Relaxed surfaces of Sc2Ti6N7 (Fm-3m)

Miller indices refer to the conventional cell with roughly a = 8.6 Å. A slab's termination, or an adsorbate's site, needn't be the most stable one. Unless it was free, the lattice is the bulk crystal's, which may come from another functional.

A (100) slab (14 N, 4 Sc and 12 Ti atoms), relaxed in RPBE with the first 15 atoms held:
30
Lattice="6.1392 0 0 0 6.1392 0 0 0 21.4971" pbc="T T F"
N 3.07 0 6.103
N 0 3.07 6.103
N 3.07 3.07 6.139
Ti 1.617 1.617 6.321
Ti 4.522 1.617 6.321
Ti 1.617 4.522 6.321
Ti 4.522 4.522 6.321
Ti 3.07 3.07 8.285
Sc 3.07 0 8.371
N 1.535 1.535 8.371
N 4.604 1.535 8.371
Sc 0 3.07 8.371
N 1.535 4.604 8.371
N 4.604 4.604 8.371
Ti 0 0 8.456
N 0 0 10.535
Ti 1.49 1.49 10.516
Ti 4.649 1.49 10.516
Ti 1.49 4.649 10.516
Ti 4.649 4.649 10.516
N 3.07 0 10.569
N 0 3.07 10.569
Ti 0 0 12.534
Ti 3.07 3.07 12.499
Sc 3.07 0 12.713
N 1.543 1.543 12.683
N 4.597 1.543 12.683
Sc 0 3.07 12.713
N 1.543 4.597 12.683
N 4.597 4.597 12.683

A (100) slab (14 N, 4 Sc and 12 Ti atoms), relaxed in RPBE with the first 15 atoms held:
30
Lattice="6.1392 0 0 0 6.1392 0 0 0 21.4971" pbc="T T F"
Sc 3.07 0 6.287
N 1.544 1.544 6.303
N 4.596 1.544 6.303
Sc 0 3.07 6.287
N 1.544 4.596 6.303
N 4.596 4.596 6.303
Ti 0 0 6.444
Ti 3.07 3.07 6.486
N 0 0 8.456
N 3.07 0 8.456
Ti 1.474 1.474 8.456
Ti 4.665 1.474 8.456
N 0 3.07 8.456
Ti 1.474 4.665 8.456
Ti 4.665 4.665 8.456
Ti 0 0 10.533
Sc 3.07 0 10.624
N 1.535 1.535 10.629
N 4.604 1.535 10.629
Sc 0 3.07 10.624
N 1.535 4.604 10.629
N 4.604 4.604 10.629
Ti 3.07 3.07 10.665
Ti 1.617 1.617 12.67
Ti 4.522 1.617 12.67
Ti 1.617 4.522 12.67
Ti 4.522 4.522 12.67
N 3.07 3.07 12.832
N 3.07 0 12.89
N 0 3.07 12.89

A (100) slab with O added as an adsorbate (14 N, 1 O, 4 Sc and 12 Ti atoms), relaxed in RPBE with the first 15 atoms held:
31
Lattice="6.1392 0 0 0 6.1392 0 0 0 21.4971" pbc="T T F"
Sc 3.07 0 6.287
N 1.544 1.544 6.303
N 4.596 1.544 6.303
Sc 0 3.07 6.287
N 1.544 4.596 6.303
N 4.596 4.596 6.303
Ti 0 0 6.444
Ti 3.07 3.07 6.486
N 0 0 8.456
N 3.07 0 8.456
Ti 1.474 1.474 8.456
Ti 4.665 1.474 8.456
N 0 3.07 8.456
Ti 1.474 4.665 8.456
Ti 4.665 4.665 8.456
Ti 0 0 10.572
Sc 3.07 0 10.613
N 1.534 1.534 10.632
N 4.606 1.534 10.632
Sc 0 3.07 10.613
N 1.534 4.605 10.632
N 4.606 4.605 10.632
Ti 3.07 3.069 10.703
Ti 1.61 1.61 12.655
Ti 4.529 1.61 12.655
Ti 1.61 4.529 12.655
Ti 4.529 4.529 12.655
O 0 0 12.77
N 3.07 0 12.878
N 0 3.07 12.878
N 3.069 3.069 12.879
